Relaxed structures from a DFT study of B on C's site at the C core of the basal 90° Shockley partial in SiC (P63mc)

They can include metastable forms and reference structures, such as a clean host or a free molecule. Learned potentials proposed many of the starting structures, and made any amorphous part.

The defect in the dipole's cell (BC447Si448, net moment 1 μB), relaxed in r2SCAN:
896
Lattice="19.5304 -20.1947 -1.4829 17.7455 20.1947 1.5496 0 0 12.3107" pbc="T T T"
C 7.002 -3.007 -0.054
Si 5.331 -2.261 -0.093
C 19.102 -17.97 -0.036
Si 20.899 -17.344 -0.036
C 15.689 -15.426 -0.016
C 20.983 -15.45 -0.012
Si 17.462 -14.802 -0.01
Si 22.774 -14.823 -0.006
C 17.499 -12.908 0.012
C 22.814 -12.918 0.021
Si 15.736 -12.277 0.014
Si 21.041 -12.285 0.019
Si 26.388 -12.31 0.043
C 10.429 -10.419 0.026
C 15.737 -10.398 0.033
C 21.052 -10.389 0.039
Si 13.963 -9.782 0.034
Si 19.272 -9.759 0.04
Si 24.619 -9.744 0.048
C 8.649 -7.957 0.01
Si 10.423 -7.366 0.043
C 31.813 -5.316 0.027
Si 6.933 -4.87 -0.018
Si 28.18 -4.574 0.036
C 33.737 -2.811 -0.008
C 28.17 -2.6 0.001
Si 31.968 -2.15 -0.024
C 26.399 -10.392 0.05
C 13.942 -7.904 0.053
C 19.251 -7.863 0.06
C 24.616 -7.828 0.064
C 29.973 -7.823 0.051
Si 15.697 -7.26 0.061
Si 21.022 -7.229 0.066
Si 26.399 -7.175 0.065
C 10.417 -5.52 0.071
C 15.646 -5.377 0.086
C 20.968 -5.338 0.088
C 26.384 -5.254 0.08
Si 12.141 -4.825 0.087
Si 17.393 -4.728 0.091
Si 22.737 -4.692 0.095
C 12.089 -2.939 0.134
C 17.278 -2.836 0.114
C 22.62 -2.798 0.125
Si 15.482 -2.221 0.123
Si 20.793 -2.187 0.119
Si 26.225 -2.074 0.132
C 15.251 -0.335 0.148
C 20.575 -0.303 0.138
Si 18.769 0.323 0.128
Si 10.325 -2.418 0.156
Si 13.421 0.276 0.192
Si 24.046 0.37 0.195
C 25.841 -0.22 0.301
C 9.881 -0.581 0.442
C 8.299 -0.562 1.092
C 29.621 -0.195 1.302
C 2.921 -0.317 1.416
Si 4.742 0.295 1.374
Si 31.412 0.386 1.424
C 4.931 2.187 1.431
Si 6.768 2.778 1.439
Si 18.244 -17.333 1.505
C 23.654 -15.467 1.53
C 18.328 -15.441 1.526
Si 14.833 -14.778 1.527
Si 20.109 -14.811 1.53
C 14.857 -12.896 1.549
Si 7.769 -7.357 1.545
C 7.782 -5.504 1.532
C 4.433 -2.878 1.456
C 31 -2.758 1.529
Si 7.888 -2.398 1.454
Si 2.711 -2.214 1.455
Si 34.67 -2.185 1.525
Si 29.209 -2.05 1.499
C 34.88 -0.291 1.488
Si 36.683 0.333 1.5
C 31.586 2.274 1.497
Si 33.36 2.881 1.51
Si 28.166 3.019 1.525
C 6.815 4.685 1.493
C 28.178 4.867 1.541
Si 29.948 5.449 1.538
C 12.206 9.779 1.549
Si 10.43 10.441 1.542
C 15.8 12.31 1.53
C 21.099 12.281 1.536
Si 17.585 12.932 1.528
Si 22.87 12.882 1.539
Si 12.243 12.976 1.527
C 17.645 14.825 1.507
C 22.906 14.756 1.517
Si 14.1 15.486 1.503
Si 19.436 15.452 1.503
C 19.555 17.35 1.472
Si 17.811 17.996 1.47
C 20.151 -12.912 1.554
C 25.487 -12.939 1.574
Si 13.092 -12.274 1.551
Si 18.383 -12.283 1.555
Si 23.711 -12.291 1.565
C 13.089 -10.409 1.569
C 18.389 -10.394 1.575
C 23.725 -10.386 1.582
Si 11.314 -9.811 1.569
Si 16.614 -9.766 1.576
Si 21.942 -9.752 1.582
Si 27.292 -9.743 1.592
C 11.304 -7.951 1.582
C 16.589 -7.876 1.597
C 21.928 -7.849 1.601
C 27.297 -7.815 1.6
Si 13.055 -7.301 1.595
Si 18.352 -7.243 1.602
Si 23.707 -7.207 1.606
Si 29.08 -7.168 1.588
C 13.021 -5.428 1.622
C 18.296 -5.355 1.625
C 23.665 -5.309 1.627
C 29.093 -5.234 1.576
Si 9.544 -4.923 1.606
Si 14.753 -4.754 1.63
Si 20.054 -4.713 1.631
Si 30.925 -4.659 1.562
Si 25.445 -4.644 1.63
C 10.505 2.084 1.64
C 15.936 2.201 1.646
C 21.248 2.229 1.646
C 26.43 2.389 1.639
Si 12.3 2.768 1.641
Si 17.699 2.837 1.638
Si 22.986 2.876 1.645
C 12.234 4.672 1.6
C 17.613 4.726 1.61
C 22.92 4.76 1.611
Si 8.624 5.29 1.557
Si 14.019 5.331 1.601
Si 19.378 5.365 1.607
Si 24.663 5.43 1.597
C 8.635 7.223 1.552
C 13.991 7.24 1.577
C 19.339 7.257 1.584
C 24.642 7.299 1.579
C 29.954 7.318 1.559
Si 12.203 7.865 1.567
Si 17.558 7.879 1.578
Si 22.868 7.893 1.581
Si 28.18 7.918 1.564
C 17.55 9.771 1.557
C 22.856 9.765 1.565
Si 15.776 10.408 1.55
Si 21.088 10.395 1.558
Si 26.398 10.376 1.569
C 9.558 -3.091 1.67
C 14.653 -2.861 1.661
C 19.934 -2.82 1.655
C 25.351 -2.745 1.668
Si 12.869 -2.263 1.68
Si 18.125 -2.202 1.655
Si 23.486 -2.156 1.668
C 17.918 -0.316 1.668
C 23.218 -0.278 1.72
Si 16.104 0.308 1.678
Si 21.418 0.338 1.681
C 12.572 -0.38 1.758
Si 10.7 0.184 1.88
Si 26.623 0.544 1.883
Si 7.485 0.209 2.743
Si 28.832 0.548 2.805
C 5.615 -0.359 2.877
C 19.102 -17.969 3.042
Si 20.899 -17.343 3.042
C 7.011 -2.981 3.005
Si 5.333 -2.255 2.98
C 32.238 -0.263 2.976
Si 2.067 0.323 2.962
Si 34.036 0.349 3.021
C 7.68 2.109 2.962
C 2.237 2.215 2.982
C 34.205 2.239 3.047
C 29.008 2.394 3.042
Si 4.051 2.831 2.977
Si 30.767 2.942 3.044
Si 5.927 5.34 3.031
C 14.977 14.841 3.045
C 20.289 14.806 3.048
Si 22.07 15.419 3.047
Si 16.779 15.465 3.041
C 16.896 17.363 3.015
C 15.689 -15.425 3.062
C 20.982 -15.449 3.065
Si 17.462 -14.802 3.068
Si 22.773 -14.822 3.071
C 17.499 -12.908 3.09
C 22.813 -12.917 3.098
Si 15.736 -12.277 3.091
Si 21.04 -12.284 3.097
Si 26.388 -12.308 3.12
C 10.429 -10.419 3.104
C 15.737 -10.398 3.111
C 21.052 -10.389 3.117
C 26.399 -10.391 3.127
Si 13.963 -9.781 3.112
Si 19.272 -9.759 3.118
Si 24.619 -9.744 3.125
C 8.649 -7.956 3.089
C 13.943 -7.903 3.131
C 19.251 -7.863 3.138
C 24.616 -7.827 3.142
C 29.973 -7.822 3.128
Si 10.422 -7.36 3.119
Si 15.697 -7.26 3.139
Si 21.022 -7.229 3.143
Si 26.399 -7.175 3.143
C 10.414 -5.511 3.144
C 31.814 -5.316 3.104
Si 6.936 -4.855 3.053
Si 28.18 -4.574 3.113
C 33.737 -2.811 3.07
C 28.17 -2.6 3.078
Si 31.968 -2.15 3.054
Si 9.542 2.694 3.133
C 9.526 4.628 3.114
C 14.934 4.71 3.146
C 25.545 4.831 3.137
C 30.812 4.815 3.072
Si 11.319 5.298 3.13
Si 16.708 5.353 3.144
Si 22.03 5.381 3.146
Si 27.3 5.464 3.091
C 11.31 7.222 3.108
C 16.67 7.252 3.12
C 21.995 7.267 3.123
C 27.295 7.324 3.101
Si 9.53 7.868 3.092
Si 14.884 7.873 3.113
Si 20.219 7.883 3.12
Si 25.519 7.91 3.114
C 9.537 9.791 3.081
C 14.882 9.773 3.092
C 20.207 9.766 3.1
C 25.511 9.77 3.109
Si 13.105 10.418 3.086
Si 18.438 10.403 3.093
Si 23.738 10.383 3.101
C 13.127 12.33 3.069
C 18.457 12.299 3.071
C 23.74 12.256 3.083
Si 14.921 12.945 3.065
Si 20.234 12.917 3.071
C 15.646 -5.377 3.163
C 20.968 -5.338 3.165
C 26.384 -5.254 3.158
Si 12.14 -4.822 3.164
Si 17.393 -4.728 3.168
Si 22.738 -4.692 3.172
C 12.085 -2.936 3.209
C 17.278 -2.835 3.192
C 22.62 -2.798 3.203
Si 10.322 -2.41 3.235
Si 15.482 -2.22 3.201
Si 20.793 -2.187 3.196
Si 26.225 -2.074 3.21
C 15.254 -0.334 3.226
C 20.576 -0.303 3.215
Si 18.769 0.323 3.204
C 13.243 2.17 3.193
C 18.604 2.215 3.181
C 23.866 2.26 3.191
Si 15.018 2.818 3.18
Si 20.356 2.851 3.179
Si 25.569 2.969 3.175
C 20.275 4.737 3.151
Si 13.425 0.278 3.269
Si 24.046 0.369 3.273
C 25.841 -0.22 3.378
C 9.894 -0.574 3.524
C 8.309 -0.556 4.169
C 29.621 -0.195 4.38
Si 4.757 0.296 4.444
C 4.439 -2.874 4.532
Si 7.891 -2.389 4.527
Si 2.714 -2.213 4.532
C 2.93 -0.317 4.49
Si 31.411 0.386 4.501
C 4.936 2.188 4.505
Si 6.775 2.775 4.509
Si 17.811 17.996 4.549
C 18.004 19.892 4.522
Si 18.244 -17.332 4.583
C 23.655 -15.465 4.605
C 18.328 -15.441 4.603
Si 14.833 -14.778 4.605
Si 20.109 -14.81 4.608
C 14.857 -12.895 4.627
C 20.151 -12.912 4.631
C 25.486 -12.935 4.649
Si 13.091 -12.274 4.629
Si 18.383 -12.283 4.633
Si 23.71 -12.289 4.642
C 13.088 -10.408 4.646
Si 11.314 -9.809 4.645
Si 7.768 -7.351 4.621
C 7.781 -5.495 4.606
Si 30.925 -4.659 4.64
C 31 -2.758 4.606
Si 34.67 -2.185 4.603
Si 29.209 -2.05 4.577
C 34.88 -0.291 4.566
Si 36.683 0.334 4.578
C 31.586 2.274 4.575
Si 33.36 2.881 4.588
Si 28.166 3.019 4.603
C 6.817 4.684 4.566
C 28.178 4.867 4.619
Si 8.625 5.291 4.634
Si 29.948 5.449 4.616
C 8.635 7.224 4.63
C 29.954 7.318 4.637
Si 12.204 7.866 4.645
Si 28.18 7.918 4.641
C 12.207 9.78 4.627
C 17.55 9.771 4.635
C 22.856 9.765 4.643
Si 10.43 10.441 4.619
Si 15.776 10.408 4.628
Si 21.089 10.396 4.635
Si 26.398 10.377 4.647
C 15.8 12.31 4.608
C 21.1 12.283 4.614
Si 17.585 12.931 4.606
Si 22.872 12.885 4.616
Si 12.243 12.976 4.605
C 17.645 14.824 4.585
C 22.909 14.762 4.594
Si 14.1 15.486 4.581
Si 19.435 15.452 4.581
C 19.554 17.349 4.551
C 18.389 -10.394 4.653
C 23.724 -10.385 4.66
Si 16.614 -9.766 4.654
Si 21.941 -9.752 4.66
Si 27.291 -9.743 4.67
C 11.303 -7.948 4.657
C 16.589 -7.876 4.674
C 21.928 -7.848 4.679
C 27.296 -7.815 4.678
Si 13.055 -7.3 4.671
Si 18.352 -7.243 4.68
Si 23.707 -7.207 4.684
Si 29.08 -7.168 4.666
C 13.021 -5.427 4.698
C 18.296 -5.355 4.702
C 23.665 -5.308 4.705
C 29.093 -5.234 4.654
Si 9.544 -4.918 4.683
Si 14.754 -4.754 4.707
Si 20.054 -4.713 4.708
Si 25.445 -4.644 4.708
C 9.559 -3.087 4.746
C 14.653 -2.861 4.737
C 19.935 -2.821 4.732
C 25.351 -2.745 4.746
Si 18.127 -2.202 4.732
Si 23.486 -2.156 4.746
C 17.921 -0.316 4.744
C 10.509 2.087 4.719
C 15.937 2.202 4.724
C 21.248 2.229 4.723
C 26.43 2.389 4.716
Si 12.304 2.77 4.72
Si 17.7 2.837 4.716
Si 22.986 2.876 4.723
C 12.236 4.673 4.678
C 17.614 4.726 4.688
C 22.92 4.76 4.689
Si 14.02 5.332 4.679
Si 19.378 5.365 4.685
Si 24.663 5.43 4.675
C 13.991 7.24 4.655
C 19.339 7.257 4.662
C 24.642 7.299 4.657
Si 17.558 7.88 4.656
Si 22.868 7.893 4.659
Si 12.869 -2.262 4.757
C 12.579 -0.378 4.835
C 23.218 -0.278 4.798
Si 16.109 0.309 4.755
Si 21.417 0.338 4.759
Si 10.707 0.187 4.963
Si 26.623 0.544 4.96
Si 7.49 0.218 5.81
Si 28.832 0.547 5.883
C 5.621 -0.355 5.954
Si 2.074 0.323 6.037
C 7.683 2.116 6.037
C 19.103 -17.969 6.119
Si 20.9 -17.343 6.119
C 15.689 -15.425 6.14
C 20.983 -15.449 6.143
Si 17.462 -14.802 6.146
Si 22.775 -14.823 6.149
Si 6.938 -4.849 6.131
C 7.016 -2.974 6.084
C 33.737 -2.811 6.148
Si 5.337 -2.251 6.058
Si 31.968 -2.149 6.132
C 32.237 -0.263 6.054
Si 34.036 0.349 6.099
C 2.24 2.215 6.058
C 34.205 2.239 6.125
C 29.008 2.394 6.12
Si 4.053 2.832 6.051
Si 30.767 2.942 6.122
C 30.812 4.815 6.149
Si 5.926 5.346 6.104
C 13.127 12.33 6.147
C 18.458 12.3 6.149
Si 14.921 12.945 6.143
Si 20.235 12.918 6.148
C 14.977 14.842 6.123
C 20.291 14.808 6.125
Si 22.072 15.423 6.124
Si 16.78 15.466 6.12
C 16.896 17.363 6.094
C 17.499 -12.908 6.168
C 22.814 -12.917 6.176
Si 15.736 -12.277 6.169
Si 21.041 -12.284 6.175
Si 26.388 -12.308 6.197
C 10.429 -10.419 6.181
C 15.737 -10.398 6.188
C 21.052 -10.389 6.194
C 26.399 -10.391 6.205
Si 13.964 -9.782 6.189
Si 19.272 -9.759 6.196
Si 24.619 -9.744 6.203
C 8.649 -7.953 6.165
C 13.943 -7.904 6.207
C 19.251 -7.863 6.216
C 24.616 -7.827 6.219
C 29.973 -7.822 6.206
Si 10.422 -7.359 6.196
Si 15.697 -7.261 6.216
Si 21.022 -7.229 6.221
Si 26.399 -7.175 6.221
C 10.414 -5.51 6.22
C 15.647 -5.377 6.24
C 20.968 -5.338 6.243
C 26.384 -5.254 6.235
C 31.813 -5.316 6.182
Si 12.141 -4.822 6.24
Si 17.394 -4.728 6.245
Si 28.18 -4.574 6.191
C 28.169 -2.6 6.156
Si 9.545 2.696 6.21
C 9.527 4.631 6.192
C 14.935 4.711 6.224
C 20.274 4.737 6.229
C 25.545 4.831 6.214
Si 11.32 5.299 6.207
Si 16.709 5.354 6.221
Si 22.029 5.381 6.224
Si 27.3 5.464 6.169
C 11.31 7.223 6.186
C 16.671 7.252 6.198
C 21.995 7.267 6.201
C 27.294 7.324 6.178
Si 9.531 7.87 6.169
Si 14.885 7.874 6.191
Si 20.219 7.883 6.197
Si 25.519 7.911 6.192
C 9.537 9.793 6.159
C 14.882 9.773 6.17
C 20.207 9.767 6.178
C 25.511 9.771 6.186
Si 13.105 10.418 6.163
Si 18.438 10.404 6.171
Si 23.738 10.385 6.179
C 23.74 12.258 6.161
Si 22.737 -4.692 6.25
C 12.086 -2.936 6.286
C 17.28 -2.836 6.269
C 22.62 -2.798 6.28
Si 10.323 -2.408 6.313
Si 15.485 -2.22 6.277
Si 20.793 -2.187 6.274
Si 26.225 -2.074 6.287
C 15.261 -0.335 6.301
C 20.575 -0.304 6.294
Si 13.438 0.277 6.342
Si 18.769 0.323 6.283
C 13.246 2.171 6.271
C 18.604 2.215 6.259
C 23.866 2.26 6.268
Si 15.019 2.819 6.258
Si 20.356 2.851 6.257
Si 25.569 2.969 6.253
Si 24.046 0.37 6.351
C 25.841 -0.22 6.456
C 9.894 -0.57 6.602
C 8.319 -0.546 7.231
C 29.621 -0.195 7.457
Si 4.765 0.301 7.52
C 4.445 -2.871 7.613
Si 7.897 -2.376 7.612
Si 2.719 -2.212 7.611
C 2.936 -0.315 7.568
C 34.88 -0.291 7.643
Si 31.411 0.386 7.579
C 4.938 2.193 7.581
Si 6.771 2.798 7.577
C 6.815 4.699 7.638
C 19.558 17.351 7.629
Si 17.813 17.996 7.627
C 18.008 19.892 7.599
Si 18.244 -17.332 7.66
C 23.656 -15.466 7.684
C 18.328 -15.441 7.681
Si 14.833 -14.778 7.682
Si 20.11 -14.811 7.686
C 14.857 -12.896 7.704
C 20.151 -12.912 7.709
C 25.487 -12.937 7.729
Si 13.092 -12.274 7.706
Si 18.383 -12.283 7.71
Si 23.711 -12.29 7.721
C 13.089 -10.408 7.724
C 18.389 -10.394 7.73
C 23.725 -10.385 7.738
Si 11.314 -9.81 7.722
Si 16.614 -9.766 7.732
Si 21.942 -9.752 7.738
Si 27.291 -9.743 7.748
C 11.304 -7.95 7.733
Si 7.768 -7.351 7.698
Si 13.056 -7.302 7.748
Si 29.08 -7.168 7.744
C 7.782 -5.496 7.683
C 29.093 -5.234 7.731
Si 30.925 -4.659 7.718
C 30.999 -2.758 7.684
Si 34.671 -2.185 7.68
Si 29.209 -2.05 7.655
Si 36.684 0.334 7.655
C 31.586 2.274 7.653
Si 33.36 2.881 7.666
Si 28.166 3.019 7.68
C 28.178 4.867 7.696
Si 8.626 5.297 7.71
Si 29.948 5.449 7.694
C 8.636 7.227 7.707
C 13.992 7.241 7.733
C 19.339 7.258 7.739
C 24.642 7.299 7.734
C 29.954 7.318 7.714
Si 12.204 7.867 7.723
Si 17.558 7.88 7.734
Si 22.868 7.894 7.736
Si 28.179 7.919 7.719
C 12.207 9.78 7.704
C 17.55 9.771 7.713
C 22.856 9.766 7.72
Si 10.43 10.442 7.697
Si 15.777 10.408 7.706
Si 21.089 10.397 7.713
Si 26.398 10.378 7.724
C 15.801 12.31 7.685
C 21.101 12.284 7.692
Si 17.586 12.932 7.684
Si 22.873 12.888 7.694
Si 12.243 12.976 7.683
C 17.646 14.825 7.662
C 22.911 14.766 7.672
Si 14.1 15.486 7.658
Si 19.438 15.453 7.659
C 16.589 -7.876 7.752
C 21.928 -7.849 7.757
C 27.296 -7.815 7.756
Si 18.352 -7.243 7.758
Si 23.707 -7.207 7.762
C 13.023 -5.43 7.773
C 18.296 -5.355 7.78
C 23.665 -5.309 7.782
Si 9.544 -4.919 7.76
Si 14.755 -4.755 7.783
Si 20.054 -4.713 7.786
Si 25.445 -4.644 7.786
C 9.561 -3.088 7.823
C 14.658 -2.863 7.813
C 19.934 -2.821 7.81
C 25.351 -2.745 7.824
Si 12.875 -2.267 7.832
Si 18.126 -2.202 7.81
Si 23.486 -2.156 7.824
C 17.92 -0.317 7.824
Si 16.107 0.308 7.834
Si 21.417 0.338 7.837
C 10.514 2.086 7.796
C 15.937 2.201 7.803
C 21.248 2.229 7.801
C 26.43 2.389 7.794
Si 12.305 2.772 7.796
Si 17.7 2.837 7.794
Si 22.986 2.876 7.801
C 12.237 4.675 7.756
C 17.614 4.726 7.766
C 22.92 4.76 7.766
Si 14.021 5.333 7.756
Si 19.378 5.365 7.763
Si 24.663 5.43 7.752
C 12.598 -0.381 7.9
C 23.218 -0.278 7.876
Si 10.746 0.183 8.03
Si 26.623 0.544 8.038
Si 7.494 0.291 8.87
C 5.628 -0.349 9.038
Si 28.832 0.547 8.961
Si 5.346 -2.247 9.141
C 32.238 -0.263 9.132
Si 2.073 0.323 9.114
C 2.24 2.215 9.136
C 7.678 2.166 9.101
Si 4.054 2.831 9.13
C 19.103 -17.969 9.197
Si 20.9 -17.344 9.197
C 15.689 -15.425 9.217
C 20.983 -15.45 9.221
Si 17.462 -14.802 9.223
Si 22.775 -14.823 9.227
C 17.499 -12.908 9.245
Si 15.736 -12.277 9.247
C 8.649 -7.955 9.242
Si 6.942 -4.852 9.209
C 7.022 -2.974 9.166
C 33.737 -2.811 9.225
C 28.169 -2.6 9.234
Si 31.968 -2.149 9.209
Si 34.036 0.349 9.176
C 34.205 2.239 9.202
C 29.008 2.394 9.197
Si 30.767 2.942 9.199
C 30.812 4.815 9.227
Si 5.928 5.343 9.184
Si 27.3 5.465 9.246
Si 9.531 7.87 9.247
C 9.537 9.793 9.237
C 14.882 9.773 9.248
Si 13.105 10.418 9.241
Si 18.439 10.404 9.248
C 13.127 12.33 9.224
C 18.459 12.3 9.226
C 23.74 12.259 9.238
Si 14.921 12.945 9.221
Si 20.236 12.919 9.226
C 14.977 14.842 9.201
C 20.293 14.809 9.203
Si 22.075 15.425 9.203
Si 16.78 15.466 9.197
C 16.897 17.364 9.171
C 22.814 -12.918 9.254
Si 21.041 -12.285 9.252
Si 26.388 -12.309 9.276
C 10.429 -10.419 9.258
C 15.737 -10.398 9.266
C 21.052 -10.389 9.272
C 26.399 -10.392 9.283
Si 13.963 -9.782 9.267
Si 19.272 -9.759 9.273
Si 24.619 -9.744 9.281
C 13.942 -7.903 9.286
C 19.25 -7.863 9.293
C 24.616 -7.828 9.297
C 29.973 -7.822 9.284
Si 10.422 -7.363 9.271
Si 15.697 -7.261 9.294
Si 21.022 -7.229 9.299
Si 26.399 -7.175 9.298
C 10.417 -5.517 9.294
C 15.646 -5.377 9.319
C 20.968 -5.338 9.321
C 26.384 -5.254 9.313
C 31.813 -5.316 9.26
Si 12.146 -4.828 9.317
Si 17.393 -4.728 9.324
Si 22.737 -4.692 9.328
Si 28.18 -4.574 9.269
C 17.279 -2.836 9.347
C 13.243 2.169 9.35
C 18.604 2.215 9.337
C 23.866 2.26 9.346
Si 9.545 2.707 9.281
Si 15.017 2.817 9.336
Si 20.356 2.851 9.335
Si 25.569 2.969 9.331
C 9.529 4.637 9.267
C 14.934 4.71 9.302
C 20.274 4.737 9.306
C 25.545 4.831 9.292
Si 11.321 5.302 9.284
Si 16.708 5.353 9.299
Si 22.029 5.381 9.301
C 11.311 7.224 9.263
C 16.67 7.252 9.276
C 21.995 7.267 9.278
C 27.294 7.325 9.256
Si 14.884 7.873 9.269
Si 20.219 7.883 9.275
Si 25.519 7.911 9.269
C 20.208 9.767 9.255
C 25.511 9.771 9.263
Si 23.738 10.385 9.256
C 12.098 -2.95 9.36
C 22.62 -2.798 9.358
Si 10.336 -2.423 9.389
Si 15.483 -2.222 9.356
Si 20.793 -2.187 9.352
Si 26.225 -2.074 9.365
C 15.255 -0.336 9.383
C 20.575 -0.303 9.372
Si 13.428 0.275 9.424
Si 18.769 0.322 9.361
Si 24.046 0.37 9.429
C 25.841 -0.22 9.534
C 9.963 -0.593 9.606
B 8.442 -0.553 10.321
C 29.621 -0.195 10.535
C 2.929 -0.316 10.644
Si 4.753 0.297 10.601
Si 18.244 -17.333 10.738
C 4.44 -2.874 10.687
Si 7.903 -2.432 10.733
Si 2.715 -2.213 10.686
Si 29.209 -2.05 10.732
C 34.88 -0.291 10.72
Si 36.683 0.334 10.732
Si 31.412 0.386 10.657
C 4.936 2.189 10.661
C 31.586 2.274 10.73
Si 6.773 2.784 10.668
Si 33.36 2.881 10.743
C 6.817 4.689 10.724
C 17.646 14.825 10.74
C 22.913 14.765 10.75
Si 14.1 15.486 10.736
Si 19.437 15.453 10.736
C 19.557 17.35 10.705
Si 17.813 17.996 10.704
C 18.007 19.892 10.675
C 23.655 -15.467 10.762
C 18.328 -15.441 10.759
Si 14.833 -14.778 10.76
Si 20.11 -14.811 10.763
C 14.857 -12.896 10.782
C 20.151 -12.912 10.787
C 25.487 -12.939 10.808
Si 13.092 -12.274 10.784
Si 18.383 -12.283 10.788
Si 23.711 -12.291 10.798
C 13.089 -10.409 10.802
C 18.389 -10.394 10.808
C 23.725 -10.386 10.815
Si 11.314 -9.81 10.8
Si 16.613 -9.766 10.809
Si 21.942 -9.752 10.815
Si 27.291 -9.743 10.826
C 11.303 -7.95 10.812
C 16.589 -7.876 10.83
C 21.928 -7.849 10.835
C 27.296 -7.816 10.833
Si 7.768 -7.355 10.776
Si 13.055 -7.303 10.828
Si 18.352 -7.243 10.836
Si 23.707 -7.207 10.839
Si 29.08 -7.168 10.822
C 7.784 -5.5 10.763
C 29.093 -5.234 10.809
Si 9.554 -4.936 10.84
Si 30.925 -4.659 10.796
C 31 -2.758 10.762
Si 34.671 -2.185 10.757
Si 28.166 3.019 10.758
C 12.234 4.672 10.833
C 17.613 4.726 10.844
C 22.92 4.76 10.844
C 28.178 4.867 10.774
Si 8.626 5.293 10.789
Si 14.019 5.331 10.834
Si 19.378 5.365 10.84
Si 24.663 5.43 10.83
Si 29.948 5.449 10.771
C 8.636 7.225 10.785
C 13.991 7.239 10.81
C 19.338 7.257 10.817
C 24.642 7.299 10.812
C 29.954 7.318 10.792
Si 12.204 7.866 10.801
Si 17.558 7.879 10.812
Si 22.868 7.893 10.814
Si 28.18 7.919 10.796
C 12.206 9.78 10.783
C 17.55 9.771 10.79
C 22.856 9.765 10.797
Si 10.43 10.441 10.775
Si 15.777 10.408 10.784
Si 21.089 10.397 10.791
Si 26.398 10.377 10.801
C 15.801 12.31 10.763
C 21.101 12.284 10.769
Si 17.585 12.932 10.761
Si 22.874 12.887 10.772
Si 12.243 12.976 10.761
C 13.021 -5.43 10.855
C 18.295 -5.355 10.858
C 23.665 -5.309 10.86
Si 14.753 -4.755 10.862
Si 20.054 -4.713 10.864
Si 25.445 -4.644 10.863
C 9.584 -3.116 10.904
C 14.654 -2.862 10.893
C 19.934 -2.821 10.888
C 25.351 -2.745 10.901
Si 12.869 -2.269 10.91
Si 18.125 -2.202 10.888
Si 23.486 -2.156 10.902
C 17.919 -0.317 10.902
Si 16.105 0.308 10.913
Si 21.417 0.338 10.915
C 10.499 2.084 10.87
C 15.936 2.201 10.88
C 21.248 2.229 10.879
C 26.43 2.389 10.872
Si 12.298 2.767 10.874
Si 17.699 2.837 10.872
Si 22.986 2.876 10.879
C 12.573 -0.384 10.989
C 23.218 -0.278 10.954
Si 10.685 0.184 11.101
Si 26.623 0.544 11.116
Si 7.426 0.215 12
Si 28.833 0.548 12.038
C 5.589 -0.362 12.123
C 32.238 -0.263 12.209
Si 2.07 0.322 12.193
C 7.666 2.117 12.204
C 2.239 2.214 12.214
Si 4.053 2.83 12.209
C 16.896 17.364 12.248
Si 34.036 0.349 12.254
C 34.205 2.239 12.28
C 29.008 2.394 12.275
Si 30.767 2.942 12.277
C 9.524 4.627 12.346
C 30.812 4.815 12.305
Si 5.928 5.34 12.265
Si 27.3 5.465 12.324
C 11.309 7.221 12.341
C 27.295 7.324 12.334
Si 9.53 7.869 12.325
Si 14.884 7.873 12.346
Si 25.519 7.91 12.347
C 9.537 9.792 12.314
C 14.882 9.773 12.326
C 20.207 9.767 12.332
C 25.511 9.77 12.341
Si 13.105 10.418 12.319
Si 18.438 10.403 12.326
Si 23.738 10.384 12.334
C 13.127 12.33 12.302
C 18.458 12.299 12.304
C 23.74 12.256 12.316
Si 14.921 12.945 12.298
Si 20.235 12.918 12.304
C 14.977 14.842 12.278
C 20.291 14.808 12.28
Si 22.073 15.421 12.279
Si 16.78 15.466 12.274
C 13.241 2.169 12.426
C 18.604 2.215 12.415
C 23.866 2.26 12.424
Si 9.534 2.69 12.366
Si 15.016 2.817 12.413
Si 20.356 2.851 12.412
Si 25.569 2.969 12.408
C 14.933 4.709 12.38
C 20.274 4.737 12.384
C 25.545 4.831 12.37
Si 11.317 5.297 12.362
Si 16.708 5.353 12.377
Si 22.029 5.381 12.379
C 16.67 7.252 12.353
C 21.995 7.267 12.356
Si 20.219 7.883 12.352
C 18.006 19.892 13.753
